Relaxed structures from a DFT study of these cases:
- a 2-atom Au cluster on bare wurtzite ZnO(10-10)
- a single Au adatom on bare wurtzite ZnO(10-10)
- a 3-atom Au cluster on bare wurtzite ZnO(10-10)
- a 4-atom Au cluster on bare wurtzite ZnO(10-10)
- a 5-atom Au cluster on bare wurtzite ZnO(10-10)
- a 6-atom Au cluster on bare wurtzite ZnO(10-10)

They can include metastable forms and reference structures, such as a clean host or a free molecule. Learned potentials proposed many of the starting structures, and made any amorphous part.

A slab (AuO64Zn64, net moment 1 μB), relaxed in r2SCAN+rVV10 with the first 64 atoms held:
129
Lattice="12.9027 0 0 0 10.3924 0 0 0 27.8" pbc="T T F"
O 1.607 1.972 2
O 4.833 1.972 2
O 8.059 1.972 2
O 11.284 1.972 2
O 1.607 7.168 2
O 4.833 7.168 2
O 8.059 7.168 2
O 11.284 7.168 2
Zn 1.607 0.163 2.344
Zn 4.833 0.163 2.344
Zn 8.059 0.163 2.344
Zn 11.284 0.163 2.344
Zn 1.607 5.359 2.344
Zn 4.833 5.359 2.344
Zn 8.059 5.359 2.344
Zn 11.284 5.359 2.344
Zn 3.22 2.578 2.815
Zn 6.446 2.578 2.815
Zn 9.671 2.578 2.815
Zn 12.897 2.578 2.815
Zn 3.22 7.774 2.815
Zn 6.446 7.774 2.815
Zn 9.671 7.774 2.815
Zn 12.897 7.774 2.815
O 3.22 4.541 2.964
O 6.446 4.541 2.964
O 9.671 4.541 2.964
O 12.897 4.541 2.964
O 3.22 9.737 2.964
O 6.446 9.737 2.964
O 9.671 9.737 2.964
O 12.897 9.737 2.964
O 3.22 1.941 4.765
O 6.446 1.941 4.765
O 9.671 1.941 4.765
O 12.897 1.941 4.765
O 3.22 7.137 4.765
O 6.446 7.137 4.765
O 9.671 7.137 4.765
O 12.897 7.137 4.765
Zn 3.22 5.179 4.878
Zn 6.446 5.179 4.878
Zn 9.671 5.179 4.878
Zn 12.897 5.179 4.878
Zn 3.22 10.376 4.878
Zn 6.446 10.376 4.878
Zn 9.671 10.376 4.878
Zn 12.897 10.376 4.878
Zn 1.607 2.556 5.675
Zn 4.833 2.556 5.675
Zn 8.059 2.556 5.675
Zn 11.284 2.556 5.675
Zn 1.607 7.752 5.675
Zn 4.833 7.752 5.675
Zn 8.059 7.752 5.675
Zn 11.284 7.752 5.675
O 1.607 4.53 5.758
O 4.833 4.53 5.758
O 8.059 4.53 5.758
O 11.284 4.53 5.758
O 1.607 9.726 5.758
O 4.833 9.726 5.758
O 8.059 9.726 5.758
O 11.284 9.726 5.758
O 4.833 7.127 7.548
O 1.603 1.934 7.561
O 4.833 1.939 7.562
O 8.063 1.934 7.561
O 11.284 1.931 7.56
Zn 1.609 5.163 7.639
Zn 4.833 5.162 7.632
Zn 8.056 5.163 7.639
Zn 11.284 5.154 7.646
O 1.621 7.133 7.563
O 8.044 7.133 7.564
O 11.284 7.128 7.564
Zn 1.598 10.349 7.639
Zn 8.067 10.349 7.639
Zn 11.284 10.346 7.642
Zn 4.833 10.355 7.635
Zn 3.216 2.564 8.444
Zn 6.449 2.564 8.444
Zn 9.674 2.584 8.441
Zn 12.894 2.584 8.441
Zn 0.003 7.768 8.446
Zn 9.663 7.768 8.446
Zn 3.244 7.796 8.461
Zn 6.421 7.796 8.461
O 3.217 9.754 8.539
O 6.448 9.754 8.539
O -0.001 4.542 8.559
O 3.227 4.526 8.551
O 6.439 4.526 8.551
O 9.666 4.542 8.559
O 9.674 9.728 8.551
O 12.894 9.727 8.551
O 3.234 7.156 10.335
O 6.432 7.157 10.336
O 3.218 1.927 10.366
O 6.447 1.927 10.366
O 9.675 1.935 10.352
O 12.893 1.935 10.352
Zn 3.172 5.212 10.443
Zn 6.493 5.212 10.443
O 0.002 7.133 10.365
O 9.664 7.133 10.364
Zn 9.667 5.171 10.514
Zn 12.901 5.171 10.514
Zn 3.235 10.324 10.494
Zn 6.43 10.324 10.494
Zn 9.672 10.36 10.499
Zn 12.896 10.359 10.499
Zn 1.6 2.739 10.98
Zn 4.833 2.679 10.995
Zn 8.066 2.739 10.98
Zn 11.284 2.753 10.977
Zn 11.284 7.947 10.975
Zn 1.626 7.95 10.985
Zn 8.041 7.951 10.984
O 1.62 4.55 11.324
O 4.832 4.537 11.29
O 8.044 4.55 11.324
O 11.284 4.562 11.322
Zn 4.833 7.846 11.324
O 4.832 9.717 11.304
O 1.607 9.765 11.315
O 8.058 9.766 11.315
O 11.284 9.757 11.316
Au 4.83 5.939 12.967

A slab (AuO64Zn64, net moment 1 μB), relaxed in PBEsol with the first 64 atoms held:
129
Lattice="12.9027 0 0 0 10.3924 0 0 0 27.8" pbc="T T F"
O 1.607 1.972 2
O 4.833 1.972 2
O 8.059 1.972 2
O 11.284 1.972 2
O 1.607 7.168 2
O 4.833 7.168 2
O 8.059 7.168 2
O 11.284 7.168 2
Zn 1.607 0.163 2.344
Zn 4.833 0.163 2.344
Zn 8.059 0.163 2.344
Zn 11.284 0.163 2.344
Zn 1.607 5.359 2.344
Zn 4.833 5.359 2.344
Zn 8.059 5.359 2.344
Zn 11.284 5.359 2.344
Zn 3.22 2.578 2.815
Zn 6.446 2.578 2.815
Zn 9.671 2.578 2.815
Zn 12.897 2.578 2.815
Zn 3.22 7.774 2.815
Zn 6.446 7.774 2.815
Zn 9.671 7.774 2.815
Zn 12.897 7.774 2.815
O 3.22 4.541 2.964
O 6.446 4.541 2.964
O 9.671 4.541 2.964
O 12.897 4.541 2.964
O 3.22 9.737 2.964
O 6.446 9.737 2.964
O 9.671 9.737 2.964
O 12.897 9.737 2.964
O 3.22 1.941 4.765
O 6.446 1.941 4.765
O 9.671 1.941 4.765
O 12.897 1.941 4.765
O 3.22 7.137 4.765
O 6.446 7.137 4.765
O 9.671 7.137 4.765
O 12.897 7.137 4.765
Zn 3.22 5.179 4.878
Zn 6.446 5.179 4.878
Zn 9.671 5.179 4.878
Zn 12.897 5.179 4.878
Zn 3.22 10.376 4.878
Zn 6.446 10.376 4.878
Zn 9.671 10.376 4.878
Zn 12.897 10.376 4.878
Zn 1.607 2.556 5.675
Zn 4.833 2.556 5.675
Zn 8.059 2.556 5.675
Zn 11.284 2.556 5.675
Zn 1.607 7.752 5.675
Zn 4.833 7.752 5.675
Zn 8.059 7.752 5.675
Zn 11.284 7.752 5.675
O 1.607 4.53 5.758
O 4.833 4.53 5.758
O 8.059 4.53 5.758
O 11.284 4.53 5.758
O 1.607 9.726 5.758
O 4.833 9.726 5.758
O 8.059 9.726 5.758
O 11.284 9.726 5.758
O 1.605 1.933 7.564
O 4.833 1.938 7.566
O 8.061 1.933 7.565
O 11.284 1.93 7.563
Zn 1.61 5.16 7.644
Zn 4.833 5.16 7.638
Zn 8.056 5.16 7.644
O 1.621 7.132 7.567
O 4.833 7.126 7.554
O 8.044 7.132 7.567
O 11.284 7.128 7.567
Zn 1.6 10.347 7.644
Zn 8.065 10.347 7.644
Zn 11.284 10.344 7.647
Zn 4.833 10.352 7.64
Zn 11.284 5.153 7.65
Zn 9.674 2.583 8.449
Zn 12.894 2.583 8.448
Zn 3.217 2.566 8.453
Zn 6.449 2.566 8.453
Zn 0.003 7.768 8.453
Zn 3.244 7.791 8.471
Zn 6.422 7.791 8.471
Zn 9.663 7.768 8.453
O -0.001 4.542 8.569
O 3.228 4.529 8.568
O 6.438 4.529 8.568
O 9.666 4.542 8.569
O 9.673 9.729 8.563
O 12.895 9.729 8.562
O 3.218 9.751 8.552
O 6.447 9.751 8.552
O 3.217 1.917 10.378
O 6.449 1.917 10.378
O 9.676 1.931 10.364
O 12.892 1.931 10.363
O 0 7.13 10.375
O 9.665 7.13 10.375
O 3.233 7.153 10.352
O 6.432 7.153 10.352
Zn 3.173 5.21 10.469
Zn 6.493 5.21 10.469
Zn 9.668 5.17 10.529
Zn 12.901 5.17 10.529
Zn 3.234 10.315 10.512
Zn 6.431 10.315 10.512
Zn 9.672 10.357 10.516
Zn 12.896 10.357 10.516
Zn 4.833 2.679 10.992
Zn 1.601 2.75 10.972
Zn 8.065 2.75 10.973
Zn 11.284 2.768 10.968
Zn 1.623 7.963 10.977
Zn 8.042 7.962 10.977
Zn 11.284 7.96 10.968
O 4.833 4.534 11.326
O 11.284 4.569 11.348
Zn 4.833 7.849 11.338
O 4.833 9.718 11.332
O 1.605 9.77 11.343
O 8.061 9.77 11.343
O 11.284 9.763 11.344
O 1.617 4.554 11.351
O 8.049 4.554 11.351
Au 4.833 5.952 12.984

A slab (AuO64Zn64, net moment 1 μB), relaxed in rev-vdW-DF2 with the first 64 atoms held:
129
Lattice="12.9027 0 0 0 10.3924 0 0 0 27.8" pbc="T T F"
O 1.607 1.972 2
O 4.833 1.972 2
O 8.059 1.972 2
O 11.284 1.972 2
O 1.607 7.168 2
O 4.833 7.168 2
O 8.059 7.168 2
O 11.284 7.168 2
Zn 1.607 0.163 2.344
Zn 4.833 0.163 2.344
Zn 8.059 0.163 2.344
Zn 11.284 0.163 2.344
Zn 1.607 5.359 2.344
Zn 4.833 5.359 2.344
Zn 8.059 5.359 2.344
Zn 11.284 5.359 2.344
Zn 3.22 2.578 2.815
Zn 6.446 2.578 2.815
Zn 9.671 2.578 2.815
Zn 12.897 2.578 2.815
Zn 3.22 7.774 2.815
Zn 6.446 7.774 2.815
Zn 9.671 7.774 2.815
Zn 12.897 7.774 2.815
O 3.22 4.541 2.964
O 6.446 4.541 2.964
O 9.671 4.541 2.964
O 12.897 4.541 2.964
O 3.22 9.737 2.964
O 6.446 9.737 2.964
O 9.671 9.737 2.964
O 12.897 9.737 2.964
O 3.22 1.941 4.765
O 6.446 1.941 4.765
O 9.671 1.941 4.765
O 12.897 1.941 4.765
O 3.22 7.137 4.765
O 6.446 7.137 4.765
O 9.671 7.137 4.765
O 12.897 7.137 4.765
Zn 3.22 5.179 4.878
Zn 6.446 5.179 4.878
Zn 9.671 5.179 4.878
Zn 12.897 5.179 4.878
Zn 3.22 10.376 4.878
Zn 6.446 10.376 4.878
Zn 9.671 10.376 4.878
Zn 12.897 10.376 4.878
Zn 1.607 2.556 5.675
Zn 4.833 2.556 5.675
Zn 8.059 2.556 5.675
Zn 11.284 2.556 5.675
Zn 1.607 7.752 5.675
Zn 4.833 7.752 5.675
Zn 8.059 7.752 5.675
Zn 11.284 7.752 5.675
O 1.607 4.53 5.758
O 4.833 4.53 5.758
O 8.059 4.53 5.758
O 11.284 4.53 5.758
O 1.607 9.726 5.758
O 4.833 9.726 5.758
O 8.059 9.726 5.758
O 11.284 9.726 5.758
O 1.604 1.935 7.585
O 4.833 1.939 7.586
O 8.062 1.935 7.585
O 11.284 1.933 7.585
O 1.621 7.135 7.589
O 4.833 7.129 7.575
O 8.045 7.135 7.589
O 11.284 7.13 7.589
Zn 11.284 5.144 7.676
Zn 1.608 5.152 7.668
Zn 4.833 5.151 7.662
Zn 8.058 5.152 7.668
Zn 1.599 10.337 7.668
Zn 4.833 10.342 7.664
Zn 8.066 10.337 7.669
Zn 11.284 10.335 7.672
Zn 3.217 2.551 8.511
Zn 6.449 2.551 8.511
Zn 9.673 2.57 8.508
Zn 12.895 2.57 8.508
Zn 0.003 7.755 8.514
Zn 3.243 7.777 8.532
Zn 6.423 7.777 8.532
Zn 9.663 7.755 8.514
O -0.001 4.543 8.629
O 3.226 4.527 8.62
O 6.44 4.527 8.62
O 9.666 4.543 8.629
O 9.673 9.729 8.622
O 12.895 9.729 8.622
O 3.218 9.751 8.609
O 6.448 9.751 8.609
O 9.674 1.929 10.439
O 12.894 1.929 10.439
O 3.239 7.149 10.43
O 6.427 7.149 10.43
O 3.218 1.917 10.451
O 6.448 1.917 10.451
Zn 3.175 5.194 10.535
Zn 6.491 5.194 10.535
O 0.001 7.127 10.452
O 9.665 7.127 10.452
Zn 9.667 5.156 10.609
Zn 12.901 5.156 10.609
Zn 3.233 10.305 10.587
Zn 6.432 10.305 10.587
Zn 9.671 10.343 10.593
Zn 12.897 10.343 10.593
Zn 1.602 2.726 11.123
Zn 4.833 2.658 11.14
Zn 8.064 2.726 11.123
Zn 11.284 2.739 11.119
Zn 1.628 7.935 11.126
Zn 8.038 7.935 11.126
Zn 11.284 7.934 11.119
O 4.833 4.532 11.433
O 4.833 9.719 11.445
O 1.622 4.55 11.464
O 8.043 4.55 11.464
O 11.284 4.561 11.466
Zn 4.833 7.834 11.471
O 1.606 9.763 11.459
O 8.06 9.763 11.459
O 11.284 9.758 11.46
Au 4.832 5.94 13.161

A slab (Au2O64Zn64), relaxed in r2SCAN+rVV10 with the first 64 atoms held:
130
Lattice="12.9027 0 0 0 10.3924 0 0 0 27.8" pbc="T T F"
O 1.607 1.972 2
O 4.833 1.972 2
O 8.059 1.972 2
O 11.284 1.972 2
O 1.607 7.168 2
O 4.833 7.168 2
O 8.059 7.168 2
O 11.284 7.168 2
Zn 1.607 0.163 2.344
Zn 4.833 0.163 2.344
Zn 8.059 0.163 2.344
Zn 11.284 0.163 2.344
Zn 1.607 5.359 2.344
Zn 4.833 5.359 2.344
Zn 8.059 5.359 2.344
Zn 11.284 5.359 2.344
Zn 3.22 2.578 2.815
Zn 6.446 2.578 2.815
Zn 9.671 2.578 2.815
Zn 12.897 2.578 2.815
Zn 3.22 7.774 2.815
Zn 6.446 7.774 2.815
Zn 9.671 7.774 2.815
Zn 12.897 7.774 2.815
O 3.22 4.541 2.964
O 6.446 4.541 2.964
O 9.671 4.541 2.964
O 12.897 4.541 2.964
O 3.22 9.737 2.964
O 6.446 9.737 2.964
O 9.671 9.737 2.964
O 12.897 9.737 2.964
O 3.22 1.941 4.765
O 6.446 1.941 4.765
O 9.671 1.941 4.765
O 12.897 1.941 4.765
O 3.22 7.137 4.765
O 6.446 7.137 4.765
O 9.671 7.137 4.765
O 12.897 7.137 4.765
Zn 3.22 5.179 4.878
Zn 6.446 5.179 4.878
Zn 9.671 5.179 4.878
Zn 12.897 5.179 4.878
Zn 3.22 10.376 4.878
Zn 6.446 10.376 4.878
Zn 9.671 10.376 4.878
Zn 12.897 10.376 4.878
Zn 1.607 2.556 5.675
Zn 4.833 2.556 5.675
Zn 8.059 2.556 5.675
Zn 11.284 2.556 5.675
Zn 1.607 7.752 5.675
Zn 4.833 7.752 5.675
Zn 8.059 7.752 5.675
Zn 11.284 7.752 5.675
O 1.607 4.53 5.758
O 4.833 4.53 5.758
O 8.059 4.53 5.758
O 11.284 4.53 5.758
O 1.607 9.726 5.758
O 4.833 9.726 5.758
O 8.059 9.726 5.758
O 11.284 9.726 5.758
O 1.615 1.933 7.543
O 11.276 1.926 7.544
O 4.81 1.939 7.578
O 8.072 1.939 7.577
Zn 4.841 5.149 7.641
Zn 8.066 5.143 7.648
Zn 1.622 5.155 7.635
Zn 11.259 5.156 7.633
O 1.621 7.132 7.559
O 4.834 7.13 7.561
O 8.059 7.123 7.559
O 11.27 7.131 7.557
Zn 1.615 10.364 7.627
Zn 4.827 10.359 7.644
Zn 8.061 10.357 7.647
Zn 11.28 10.353 7.635
Zn 6.441 2.573 8.447
Zn 12.898 2.615 8.404
Zn 12.896 7.738 8.429
Zn 3.227 7.776 8.448
Zn 6.449 7.775 8.441
Zn 9.663 7.777 8.449
Zn 3.186 2.577 8.501
Zn 9.698 2.564 8.495
O 3.229 4.538 8.541
O 12.89 4.571 8.514
O 0.008 9.699 8.519
O 6.45 4.533 8.553
O 9.672 4.527 8.568
O 3.208 9.739 8.58
O 6.441 9.735 8.555
O 9.676 9.736 8.566
O 12.895 1.946 10.224
O 12.884 7.11 10.347
Zn 12.862 0.001 10.375
O 6.438 1.938 10.368
O 9.719 1.949 10.415
O 3.153 1.957 10.411
O 3.233 7.129 10.362
O 6.448 7.128 10.354
O 9.667 7.105 10.355
Zn 3.237 0.004 10.493
Zn 3.225 5.135 10.485
Zn 9.687 5.129 10.521
Zn 12.885 5.114 10.46
Zn 6.454 5.156 10.503
Zn 6.447 10.367 10.507
Zn 9.686 10.377 10.521
Zn 4.803 2.738 10.983
Zn 8.07 2.734 10.987
Zn 1.598 7.827 11.005
Zn 4.846 7.949 10.98
Zn 8.064 7.942 10.97
Zn 11.271 7.926 10.966
Zn 11.36 2.663 11.197
Zn 1.517 2.695 11.289
O 8.061 4.548 11.326
O 1.606 4.573 11.279
O 4.839 4.554 11.313
O 11.32 9.737 11.3
O 4.824 9.76 11.329
O 8.066 9.753 11.313
O 11.297 4.545 11.356
O 1.613 9.674 11.365
Au 0.958 0.691 12.824
Au 12.697 2.847 13.425

A slab (Au2O64Zn64), relaxed in r2SCAN+rVV10 with the first 64 atoms held:
130
Lattice="12.9027 0 0 0 10.3924 0 0 0 27.8" pbc="T T F"
O 1.607 1.972 2
O 4.833 1.972 2
O 8.059 1.972 2
O 11.284 1.972 2
O 1.607 7.168 2
O 4.833 7.168 2
O 8.059 7.168 2
O 11.284 7.168 2
Zn 1.607 0.163 2.344
Zn 4.833 0.163 2.344
Zn 8.059 0.163 2.344
Zn 11.284 0.163 2.344
Zn 1.607 5.359 2.344
Zn 4.833 5.359 2.344
Zn 8.059 5.359 2.344
Zn 11.284 5.359 2.344
Zn 3.22 2.578 2.815
Zn 6.446 2.578 2.815
Zn 9.671 2.578 2.815
Zn 12.897 2.578 2.815
Zn 3.22 7.774 2.815
Zn 6.446 7.774 2.815
Zn 9.671 7.774 2.815
Zn 12.897 7.774 2.815
O 3.22 4.541 2.964
O 6.446 4.541 2.964
O 9.671 4.541 2.964
O 12.897 4.541 2.964
O 3.22 9.737 2.964
O 6.446 9.737 2.964
O 9.671 9.737 2.964
O 12.897 9.737 2.964
O 3.22 1.941 4.765
O 6.446 1.941 4.765
O 9.671 1.941 4.765
O 12.897 1.941 4.765
O 3.22 7.137 4.765
O 6.446 7.137 4.765
O 9.671 7.137 4.765
O 12.897 7.137 4.765
Zn 3.22 5.179 4.878
Zn 6.446 5.179 4.878
Zn 9.671 5.179 4.878
Zn 12.897 5.179 4.878
Zn 3.22 10.376 4.878
Zn 6.446 10.376 4.878
Zn 9.671 10.376 4.878
Zn 12.897 10.376 4.878
Zn 1.607 2.556 5.675
Zn 4.833 2.556 5.675
Zn 8.059 2.556 5.675
Zn 11.284 2.556 5.675
Zn 1.607 7.752 5.675
Zn 4.833 7.752 5.675
Zn 8.059 7.752 5.675
Zn 11.284 7.752 5.675
O 1.607 4.53 5.758
O 4.833 4.53 5.758
O 8.059 4.53 5.758
O 11.284 4.53 5.758
O 1.607 9.726 5.758
O 4.833 9.726 5.758
O 8.059 9.726 5.758
O 11.284 9.726 5.758
O 1.605 1.938 7.564
O 4.829 1.934 7.558
O 8.063 1.934 7.556
O 11.276 1.938 7.569
Zn 11.286 5.15 7.644
Zn 1.603 5.152 7.64
Zn 4.827 5.16 7.63
Zn 8.073 5.155 7.633
O 1.607 7.126 7.561
O 4.831 7.131 7.561
O 8.063 7.129 7.561
O 11.285 7.125 7.56
Zn 1.602 10.355 7.639
Zn 4.832 10.353 7.64
Zn 8.062 10.355 7.64
Zn 11.281 10.355 7.642
Zn 6.447 2.575 8.442
Zn 3.218 7.777 8.444
Zn 6.449 7.782 8.434
Zn 9.675 7.78 8.447
Zn 12.896 7.774 8.445
Zn 3.223 2.58 8.452
Zn 9.66 2.573 8.474
Zn 12.893 2.577 8.454
O 6.445 4.538 8.52
O 3.216 9.733 8.543
O 6.447 9.734 8.54
O 12.895 9.733 8.549
O 3.223 4.542 8.554
O 9.674 4.534 8.552
O 12.9 4.537 8.558
O 9.671 9.738 8.555
O 6.464 1.93 10.324
O 6.441 7.133 10.348
O 3.204 1.939 10.353
O 9.64 1.946 10.394
O 12.89 1.935 10.369
Zn 6.489 5.173 10.419
O 3.225 7.127 10.362
O 9.677 7.125 10.355
O 12.899 7.126 10.359
Zn 3.183 5.166 10.475
Zn 9.682 5.159 10.499
Zn 12.897 5.161 10.507
Zn 3.204 10.361 10.485
Zn 6.463 10.361 10.488
Zn 9.665 10.37 10.507
Zn 12.891 10.362 10.496
Zn 1.598 2.74 11.013
Zn 11.27 2.738 11
Zn 1.607 7.944 10.983
Zn 8.063 7.931 10.984
Zn 11.286 7.946 10.983
Zn 4.836 7.964 10.972
Zn 4.836 2.583 11.097
Zn 8.023 2.749 11.08
O 4.847 4.555 11.24
O 1.608 4.556 11.335
O 8.058 4.581 11.311
O 11.289 4.553 11.321
O 8.059 9.74 11.315
O 1.601 9.755 11.31
O 4.831 9.777 11.285
O 11.28 9.757 11.31
Au 5.385 3.826 13.182
Au 6.111 2.68 15.25

A slab (Au2O64Zn64), relaxed in r2SCAN+rVV10 with the first 64 atoms held:
130
Lattice="12.9027 0 0 0 10.3924 0 0 0 27.8" pbc="T T F"
O 1.607 1.972 2
O 4.833 1.972 2
O 8.059 1.972 2
O 11.284 1.972 2
O 1.607 7.168 2
O 4.833 7.168 2
O 8.059 7.168 2
O 11.284 7.168 2
Zn 1.607 0.163 2.344
Zn 4.833 0.163 2.344
Zn 8.059 0.163 2.344
Zn 11.284 0.163 2.344
Zn 1.607 5.359 2.344
Zn 4.833 5.359 2.344
Zn 8.059 5.359 2.344
Zn 11.284 5.359 2.344
Zn 3.22 2.578 2.815
Zn 6.446 2.578 2.815
Zn 9.671 2.578 2.815
Zn 12.897 2.578 2.815
Zn 3.22 7.774 2.815
Zn 6.446 7.774 2.815
Zn 9.671 7.774 2.815
Zn 12.897 7.774 2.815
O 3.22 4.541 2.964
O 6.446 4.541 2.964
O 9.671 4.541 2.964
O 12.897 4.541 2.964
O 3.22 9.737 2.964
O 6.446 9.737 2.964
O 9.671 9.737 2.964
O 12.897 9.737 2.964
O 3.22 1.941 4.765
O 6.446 1.941 4.765
O 9.671 1.941 4.765
O 12.897 1.941 4.765
O 3.22 7.137 4.765
O 6.446 7.137 4.765
O 9.671 7.137 4.765
O 12.897 7.137 4.765
Zn 3.22 5.179 4.878
Zn 6.446 5.179 4.878
Zn 9.671 5.179 4.878
Zn 12.897 5.179 4.878
Zn 3.22 10.376 4.878
Zn 6.446 10.376 4.878
Zn 9.671 10.376 4.878
Zn 12.897 10.376 4.878
Zn 1.607 2.556 5.675
Zn 4.833 2.556 5.675
Zn 8.059 2.556 5.675
Zn 11.284 2.556 5.675
Zn 1.607 7.752 5.675
Zn 4.833 7.752 5.675
Zn 8.059 7.752 5.675
Zn 11.284 7.752 5.675
O 1.607 4.53 5.758
O 4.833 4.53 5.758
O 8.059 4.53 5.758
O 11.284 4.53 5.758
O 1.607 9.726 5.758
O 4.833 9.726 5.758
O 8.059 9.726 5.758
O 11.284 9.726 5.758
O 1.607 1.934 7.559
O 4.833 1.937 7.561
O 8.059 1.936 7.567
O 11.284 1.937 7.561
Zn 8.058 5.15 7.645
Zn 1.607 5.16 7.631
Zn 4.843 5.153 7.636
Zn 11.275 5.154 7.636
O 1.607 7.131 7.561
O 4.835 7.127 7.561
O 8.059 7.125 7.56
O 11.283 7.127 7.561
Zn 1.607 10.353 7.64
Zn 4.837 10.355 7.639
Zn 8.059 10.353 7.642
Zn 11.28 10.355 7.639
Zn 3.223 7.78 8.44
Zn 6.448 7.776 8.446
Zn 9.669 7.775 8.446
Zn 12.895 7.78 8.44
Zn 3.216 2.577 8.452
Zn 6.443 2.575 8.459
Zn 9.675 2.576 8.459
Zn 12.901 2.577 8.451
O 3.219 4.54 8.537
O 12.898 4.54 8.536
O 3.223 9.735 8.543
O 12.894 9.735 8.543
O 6.445 4.536 8.557
O 9.672 4.536 8.557
O 6.446 9.734 8.551
O 9.671 9.734 8.551
O 3.231 1.938 10.347
O 12.886 1.937 10.346
O 6.437 1.938 10.375
O 9.68 1.938 10.375
Zn 3.265 5.171 10.447
Zn 12.85 5.171 10.446
O 3.217 7.132 10.355
O 6.447 7.125 10.358
O 9.67 7.126 10.358
O 12.899 7.132 10.356
Zn 6.45 5.16 10.506
Zn 9.666 5.161 10.506
Zn 3.235 10.362 10.488
Zn 6.445 10.364 10.499
Zn 9.671 10.365 10.499
Zn 12.882 10.362 10.488
Zn 4.825 2.744 11.03
Zn 8.058 2.739 10.997
Zn 11.293 2.743 11.031
Zn 4.836 7.94 10.985
Zn 8.058 7.946 10.982
Zn 11.281 7.941 10.985
Zn 1.607 7.96 10.974
Zn 1.607 2.586 11.12
O 1.606 4.563 11.223
O 4.832 4.564 11.327
O 8.058 4.552 11.321
O 11.284 4.564 11.327
O 1.607 9.774 11.286
O 4.835 9.751 11.312
O 8.058 9.757 11.31
O 11.281 9.751 11.312
Au 1.6 3.886 13.244
Au 1.592 2.835 15.482

A slab (Au2O64Zn64), relaxed in PBEsol with the first 64 atoms held:
130
Lattice="12.9027 0 0 0 10.3924 0 0 0 27.8" pbc="T T F"
O 1.607 1.972 2
O 4.833 1.972 2
O 8.059 1.972 2
O 11.284 1.972 2
O 1.607 7.168 2
O 4.833 7.168 2
O 8.059 7.168 2
O 11.284 7.168 2
Zn 1.607 0.163 2.344
Zn 4.833 0.163 2.344
Zn 8.059 0.163 2.344
Zn 11.284 0.163 2.344
Zn 1.607 5.359 2.344
Zn 4.833 5.359 2.344
Zn 8.059 5.359 2.344
Zn 11.284 5.359 2.344
Zn 3.22 2.578 2.815
Zn 6.446 2.578 2.815
Zn 9.671 2.578 2.815
Zn 12.897 2.578 2.815
Zn 3.22 7.774 2.815
Zn 6.446 7.774 2.815
Zn 9.671 7.774 2.815
Zn 12.897 7.774 2.815
O 3.22 4.541 2.964
O 6.446 4.541 2.964
O 9.671 4.541 2.964
O 12.897 4.541 2.964
O 3.22 9.737 2.964
O 6.446 9.737 2.964
O 9.671 9.737 2.964
O 12.897 9.737 2.964
O 3.22 1.941 4.765
O 6.446 1.941 4.765
O 9.671 1.941 4.765
O 12.897 1.941 4.765
O 3.22 7.137 4.765
O 6.446 7.137 4.765
O 9.671 7.137 4.765
O 12.897 7.137 4.765
Zn 3.22 5.179 4.878
Zn 6.446 5.179 4.878
Zn 9.671 5.179 4.878
Zn 12.897 5.179 4.878
Zn 3.22 10.376 4.878
Zn 6.446 10.376 4.878
Zn 9.671 10.376 4.878
Zn 12.897 10.376 4.878
Zn 1.607 2.556 5.675
Zn 4.833 2.556 5.675
Zn 8.059 2.556 5.675
Zn 11.284 2.556 5.675
Zn 1.607 7.752 5.675
Zn 4.833 7.752 5.675
Zn 8.059 7.752 5.675
Zn 11.284 7.752 5.675
O 1.607 4.53 5.758
O 4.833 4.53 5.758
O 8.059 4.53 5.758
O 11.284 4.53 5.758
O 1.607 9.726 5.758
O 4.833 9.726 5.758
O 8.059 9.726 5.758
O 11.284 9.726 5.758
O 1.617 1.935 7.547
O 11.275 1.927 7.548
O 4.809 1.94 7.582
O 8.072 1.94 7.581
Zn 4.841 5.149 7.645
Zn 1.621 5.156 7.639
Zn 11.261 5.156 7.638
O 1.621 7.134 7.564
O 4.832 7.131 7.566
O 8.058 7.123 7.563
O 11.271 7.133 7.562
Zn 1.615 10.365 7.631
Zn 4.827 10.359 7.648
Zn 11.28 10.353 7.639
Zn 8.066 5.142 7.652
Zn 8.061 10.356 7.651
Zn 12.899 2.616 8.41
Zn 12.896 7.741 8.44
Zn 6.448 7.776 8.448
Zn 3.186 2.581 8.511
Zn 6.441 2.574 8.454
Zn 9.697 2.566 8.502
O 12.891 4.573 8.527
Zn 3.226 7.778 8.458
Zn 9.663 7.777 8.456
O 0.008 9.703 8.533
O 3.227 4.543 8.555
O 6.45 4.536 8.563
O 9.673 4.53 8.58
O 3.208 9.742 8.592
O 6.441 9.738 8.566
O 9.675 9.738 8.576
O 12.896 1.946 10.232
Zn 12.854 0.003 10.393
O 6.438 1.938 10.38
O 3.152 1.963 10.427
O 9.72 1.95 10.427
O 3.23 7.132 10.38
O 6.449 7.128 10.367
O 9.665 7.102 10.367
O 12.885 7.11 10.364
Zn 3.245 0.012 10.507
Zn 3.223 5.136 10.504
Zn 9.687 5.128 10.539
Zn 12.89 5.112 10.478
Zn 6.455 5.158 10.519
Zn 6.447 10.368 10.524
Zn 9.683 10.379 10.536
Zn 8.07 2.749 10.979
Zn 4.804 2.757 10.976
Zn 1.596 7.845 11.011
Zn 11.268 7.937 10.961
Zn 4.847 7.965 10.975
Zn 8.064 7.959 10.963
Zn 11.362 2.677 11.197
Zn 1.511 2.698 11.31
O 1.608 4.576 11.308
O 4.84 4.567 11.338
O 11.315 9.741 11.327
O 8.065 9.762 11.34
O 8.06 4.556 11.353
O 11.3 4.557 11.382
O 1.619 9.69 11.39
O 4.826 9.768 11.357
Au 0.943 0.691 12.828
Au 12.685 2.846 13.427
